Relaxed crystal structures

CrNiSi (Pnma), relaxed in PBEsol:
{"group": "Pnma", "cell": {"a": 5.741, "b": 3.553, "c": 6.815}, "sites": [["Cr", "4c", 0.0262, 0.25, 0.1743], ["Ni", "4c", 0.1498, 0.25, 0.562], ["Si", "4c", 0.7637, 0.25, 0.6255]]}

V2NiCuSi2 (Pmc21), relaxed in r2SCAN:
{"group": "Pmc2_1", "cell": {"a": 3.526, "b": 7.012, "c": 6.037}, "sites": [["V", "2a", 0, 0.9097, 0.025], ["V", "2b", 0.5, 0.5866, 0.9741], ["Ni", "2a", 0, 0.308, 0.1433], ["Cu", "2b", 0.5, 0.1894, 0.8519], ["Si", "2a", 0, 0.3915, 0.7714], ["Si", "2b", 0.5, 0.1227, 0.2288]]}

Mn4NiSi5 (P212121), relaxed in r2SCAN:
{"group": "P2_12_12_1", "cell": {"a": 22.619, "b": 4.509, "c": 4.554}, "sites": [["Ni", "4a", 0.0278, 0.1443, 0.1479], ["Mn", "4a", 0.2268, 0.1397, 0.1403], ["Mn", "4a", 0.4288, 0.1408, 0.1426], ["Mn", "4a", 0.6265, 0.1379, 0.1429], ["Mn", "4a", 0.8286, 0.138, 0.1437], ["Si", "4a", 0.1687, 0.845, 0.8441], ["Si", "4a", 0.3704, 0.8456, 0.8486], ["Si", "4a", 0.5676, 0.8383, 0.8423], ["Si", "4a", 0.7692, 0.8446, 0.8457], ["Si", "4a", 0.9712, 0.845, 0.8428]]}

Mn3FeNiSi5 (P212121), relaxed in r2SCAN:
{"group": "P2_12_12_1", "cell": {"a": 22.541, "b": 4.485, "c": 4.511}, "sites": [["Ni", "4a", 0.0271, 0.148, 0.1501], ["Mn", "4a", 0.228, 0.1369, 0.1536], ["Mn", "4a", 0.4286, 0.1336, 0.1411], ["Fe", "4a", 0.6259, 0.1373, 0.1339], ["Mn", "4a", 0.8282, 0.1413, 0.1351], ["Si", "4a", 0.1673, 0.8493, 0.8513], ["Si", "4a", 0.3703, 0.8425, 0.8488], ["Si", "4a", 0.5684, 0.835, 0.8463], ["Si", "4a", 0.7709, 0.8456, 0.8331], ["Si", "4a", 0.971, 0.8509, 0.8367]]}

Mn3NiSi4 (P21), relaxed in r2SCAN:
{"group": "P2_1", "cell": {"a": 9.038, "b": 4.491, "c": 4.552, "beta": 89.91}, "sites": [["Ni", "2a", 0.0695, 0.144, 0.8992], ["Mn", "2a", 0.1787, 0.8591, 0.3938], ["Mn", "2a", 0.3164, 0.3613, 0.607], ["Mn", "2a", 0.431, 0.6377, 0.1065], ["Si", "2a", 0.4219, 0.8451, 0.595], ["Si", "2a", 0.3246, 0.1544, 0.0987], ["Si", "2a", 0.0718, 0.3452, 0.4082], ["Si", "2a", 0.1705, 0.6621, 0.9092]]}

Mn2NiSi3 (P212121), relaxed in r2SCAN:
{"group": "P2_12_12_1", "cell": {"a": 13.483, "b": 4.484, "c": 4.545}, "sites": [["Ni", "4a", 0.0463, 0.1463, 0.1475], ["Mn", "4a", 0.1201, 0.8597, 0.6426], ["Mn", "4a", 0.2135, 0.3615, 0.8579], ["Si", "4a", 0.0484, 0.3463, 0.6581], ["Si", "4a", 0.1135, 0.6626, 0.1566], ["Si", "4a", 0.2169, 0.1571, 0.3506]]}
